Relaxed structures from a DFT study of Si on Ru's site paired with one Ru vacancy in Ru2Si (Pnma)

They can include metastable forms and reference structures, such as a clean host or a free molecule. Learned potentials proposed many of the starting structures, and made any amorphous part.

A periodic cell (Ru62Si33), relaxed in r2SCAN:
95
Lattice="0 -8.0107 7.3918 0 8.0107 7.3918 -10.5297 0 7.3918" pbc="T T T"
Si -1.042 1.012 2.956
Ru -1.731 -1.001 4.125
Ru -1.781 3.011 4.171
Si -4.157 -1.001 4.551
Ru -0.071 -3.015 5.248
Ru -0.071 1.014 5.248
Ru -5.309 0.972 5.308
Ru -0.059 4.989 5.256
Ru -2.677 -2.993 5.765
Ru -2.677 0.992 5.765
Si -1.508 -1.001 6.555
Si -1.57 -4.995 6.659
Si -6.593 -1.001 6.654
Si -1.57 2.994 6.659
Ru -4.403 3.071 6.827
Ru -4.146 -1.001 7.158
Ru -0.915 -7.011 7.845
Ru -0.915 5.009 7.845
Ru -0.915 -2.966 7.894
Ru -0.915 0.964 7.894
Si -3.574 -3.178 7.951
Ru -5.978 -2.977 8.047
Ru -5.978 0.976 8.047
Si -3.574 1.176 7.951
Si -9.009 1.016 8.118
Si -3.666 5.011 8.091
Ru -7.808 -1.001 8.882
Ru -2.555 7.01 8.95
Ru -2.538 -5.051 8.967
Ru -7.82 3.005 8.987
Ru -2.538 3.05 8.967
Si -5.297 -1.001 9.4
Ru -5.175 -5.093 9.496
Ru -10.437 -1.001 9.494
Ru -5.175 3.091 9.496
Ru -3.662 -2.785 10.338
Ru -3.662 0.783 10.337
Si -1.042 4.998 10.348
Si -6.378 -3.123 10.438
Si -1.103 -3.002 10.367
Si -1.103 1.001 10.367
Si -6.378 1.122 10.438
Si -6.293 5.045 10.392
Ru -3.521 -7.013 10.624
Ru -8.784 -2.998 10.581
Ru -8.784 0.997 10.581
Ru -3.521 5.011 10.625
Ru -6.999 -1.001 11.46
Ru -6.972 -5.078 11.643
Ru -1.668 -1.001 11.572
Ru -1.781 2.998 11.563
Ru -6.972 3.077 11.643
Ru -7.033 7.01 11.612
Si -4.203 -4.872 11.715
Si -4.203 2.871 11.715
Si -9.424 -4.996 11.827
Si -9.428 -1.001 11.805
Si -9.424 2.995 11.827
Si -4.05 -1.001 11.962
Ru -5.347 -2.93 12.632
Ru -5.347 0.928 12.632
Ru -0.059 1.02 12.648
Ru -5.309 5.037 12.7
Ru -7.97 -3.011 13.2
Ru -2.711 -3.001 13.156
Ru -7.97 1.01 13.2
Ru -2.711 1 13.156
Ru -7.928 -7.043 13.314
Ru -7.928 5.042 13.313
Si -6.888 -1.001 14.025
Si -1.589 -1.001 14.013
Si -6.837 -5.045 14.139
Si -6.838 3.044 14.139
Ru -4.403 2.938 14.219
Ru -9.663 -4.97 14.315
Ru -9.623 -1.001 14.285
Ru -4.421 -1.001 14.349
Ru -9.663 2.969 14.315
Ru -9.704 7.01 14.266
Ru -6.151 -2.984 15.26
Ru -6.151 0.983 15.26
Si -8.939 -2.99 15.521
Si -8.939 0.989 15.521
Si -3.666 0.998 15.483
Si -9.009 4.993 15.51
Ru -7.83 -1.001 16.385
Ru -7.82 3.004 16.379
Ru -10.45 -4.994 16.925
Ru -10.467 -1.001 16.873
Ru -10.45 2.992 16.925
Ru -5.172 -1.001 16.957
Si -6.293 0.964 17.784
Ru -8.751 -3.016 18.019
Ru -8.751 1.014 18.019
Si -9.478 -1.001 19.189

A periodic cell (Ru62Si33), relaxed in r2SCAN:
95
Lattice="0 -8.0107 7.3918 0 8.0107 7.3918 -10.5297 0 7.3918" pbc="T T T"
Si -1.127 1.093 3.027
Ru -1.76 -0.984 4.166
Ru -1.876 3.121 4.24
Si -4.223 -1.013 4.405
Ru -0.068 -3.004 5.303
Ru -5.37 0.938 5.291
Ru -0.094 1.045 5.273
Ru -0.099 5.007 5.374
Ru -2.704 -3.004 5.793
Ru -2.707 0.986 5.802
Si -1.579 -4.984 6.661
Si -6.865 -1.008 6.68
Si -1.579 -1.024 6.661
Si -1.548 3.067 6.655
Ru -4.338 3.042 6.826
Ru -4.394 -1 6.921
Ru -6.15 -3.004 7.835
Ru -0.926 -7 7.876
Ru -0.882 -3.004 7.902
Ru -6.088 0.958 7.933
Ru -0.926 0.992 7.876
Ru -0.804 5.007 7.94
Si -3.683 -3.004 8.033
Si -3.641 1.026 8.065
Si -3.712 5.007 8.109
Si -8.998 1.01 8.156
Ru -2.549 3.053 8.914
Ru -2.548 6.961 8.914
Ru -2.588 -4.946 8.969
Ru -2.588 -1.062 8.969
Ru -7.831 -0.999 8.983
Ru -7.823 3.007 8.955
Ru -10.474 -0.936 9.541
Ru -5.184 3.024 9.48
Ru -5.202 -4.895 9.582
Ru -5.202 -1.112 9.582
Si -6.568 -3.004 10.273
Si -6.339 5.007 10.275
Si -1.127 0.91 10.419
Si -6.308 1.001 10.384
Si -1.041 5.007 10.401
Ru -3.544 -7.041 10.543
Si -3.318 -3.004 10.549
Si -0.8 -3.004 10.452
Ru -3.544 1.034 10.543
Ru -8.894 -3.004 10.601
Ru -8.747 1.009 10.626
Ru -3.498 5.007 10.592
Ru -7.057 -5.023 11.611
Ru -1.876 -1.119 11.633
Ru -7.057 -0.984 11.611
Ru -7.001 3.026 11.556
Ru -1.76 2.987 11.558
Ru -7 6.988 11.556
Si -4.253 -5.186 11.804
Si -9.508 -5.035 11.822
Si -9.508 -0.973 11.822
Si -4.254 -0.822 11.803
Si -9.441 3.016 11.832
Si -4.223 3.016 11.797
Ru -5.086 -3.004 12.221
Ru -5.346 5.007 12.633
Ru -0.094 0.958 12.664
Ru -5.37 1.065 12.683
Ru -7.977 -7.029 13.247
Ru -7.912 -3.004 13.176
Ru -7.977 1.021 13.247
Ru -2.707 1.017 13.194
Ru -8 5.007 13.202
Si -1.548 -1.064 14.047
Si -6.81 -5.054 14.089
Si -6.81 -0.954 14.089
Si -6.865 3.011 14.072
Ru -4.338 -1.039 14.218
Ru -9.66 -5.025 14.291
Ru -9.661 -0.982 14.291
Ru -9.645 2.994 14.327
Ru -4.394 3.003 14.313
Ru -9.645 7.02 14.327
Ru -6.138 -3.004 15.18
Ru -6.088 1.045 15.324
Si -8.941 -3.004 15.462
Si -8.998 0.993 15.548
Si -3.641 0.977 15.457
Si -8.934 5.007 15.501
Ru -7.823 -1.004 16.347
Ru -7.831 3.002 16.375
Ru -10.475 -5.028 16.934
Ru -10.475 -0.98 16.934
Ru -5.184 -1.021 16.871
Ru -10.474 2.939 16.933
Si -6.307 1.002 17.776
Ru -8.793 -3.004 17.988
Ru -8.747 0.994 18.018
Si -9.44 -1.013 19.224

A periodic cell (Ru62Si33), relaxed in r2SCAN:
95
Lattice="0 -8.0107 7.3918 0 8.0107 7.3918 -10.5297 0 7.3918" pbc="T T T"
Si -1.038 1.035 3.019
Ru -1.758 -0.998 4.162
Ru -1.767 2.999 4.227
Si -4.22 -1.021 4.392
Ru -5.332 0.94 5.241
Ru -0.074 -3.004 5.267
Ru -0.059 0.984 5.292
Ru -0.134 5.007 5.308
Ru -2.716 -3.004 5.849
Ru -2.698 0.995 5.789
Si -1.51 3.036 6.646
Si -1.579 -5.001 6.659
Si -6.831 -0.983 6.673
Si -1.579 -1.008 6.659
Ru -4.404 3.161 6.674
Ru -4.355 -1.016 6.906
Ru -6.153 -3.004 7.823
Ru -0.913 -7.005 7.895
Ru -0.881 -3.004 7.893
Ru -6.067 1.032 7.862
Ru -0.913 0.997 7.895
Ru -0.779 5.006 7.876
Si -3.648 1.068 8.026
Si -8.995 1.01 8.143
Si -3.796 5.006 8.218
Si -3.716 -3.004 8.26
Ru -2.556 3.074 8.869
Ru -2.556 6.939 8.868
Ru -2.55 -5.005 8.968
Ru -7.795 -0.965 8.972
Ru -2.55 -1.003 8.968
Ru -7.827 2.994 8.984
Ru -5.176 -5.01 9.477
Ru -10.444 -0.98 9.535
Ru -5.176 -0.998 9.477
Ru -5.188 3.027 9.491
Si -6.32 -3.004 10.243
Si -6.32 0.991 10.345
Si -6.358 5.007 10.341
Si -1.183 -3.004 10.39
Si -1.038 0.967 10.411
Si -1.024 5.006 10.359
Ru -3.484 -7.084 10.516
Ru -3.484 1.076 10.516
Ru -8.735 -3.004 10.605
Ru -8.761 0.995 10.634
Ru -3.473 5.006 10.625
Ru -3.658 -3.004 10.767
Ru -6.911 -4.956 11.618
Ru -6.911 -1.053 11.618
Ru -1.767 -0.996 11.619
Ru -7.011 3.006 11.563
Ru -1.758 3.001 11.554
Ru -7.011 7.007 11.563
Si -4.183 -5.154 11.674
Si -4.183 -0.854 11.674
Si -9.414 -4.99 11.829
Si -9.414 -1.018 11.829
Si -9.484 3.007 11.821
Si -4.219 3.023 11.784
Ru -5.332 1.062 12.633
Ru -5.347 5.006 12.638
Ru -0.059 1.018 12.684
Si -5.507 -3.004 12.799
Ru -7.96 -7.003 13.226
Ru -7.979 -3.004 13.224
Ru -7.96 0.995 13.226
Ru -2.698 1.007 13.181
Ru -8.001 5.006 13.206
Si -1.51 -1.034 14.038
Si -6.909 -5.029 14.12
Ru -4.404 -1.159 14.066
Si -6.91 -0.979 14.12
Si -6.831 2.986 14.065
Ru -9.651 -5.005 14.314
Ru -9.651 -1.004 14.314
Ru -9.606 2.99 14.308
Ru -4.355 3.018 14.297
Ru -9.606 7.023 14.308
Ru -6.199 -3.004 15.259
Ru -6.067 0.97 15.254
Si -3.648 0.934 15.418
Si -8.97 -3.004 15.543
Si -8.995 0.992 15.535
Si -8.926 5.007 15.527
Ru -7.827 -0.991 16.376
Ru -7.795 2.967 16.363
Ru -10.462 -5 16.934
Ru -10.462 -1.009 16.934
Ru -5.188 -1.025 16.882
Ru -10.444 2.982 16.926
Si -6.32 1.011 17.737
Ru -8.791 -3.004 18.011
Ru -8.761 1.007 18.026
Si -9.484 -1.005 19.213
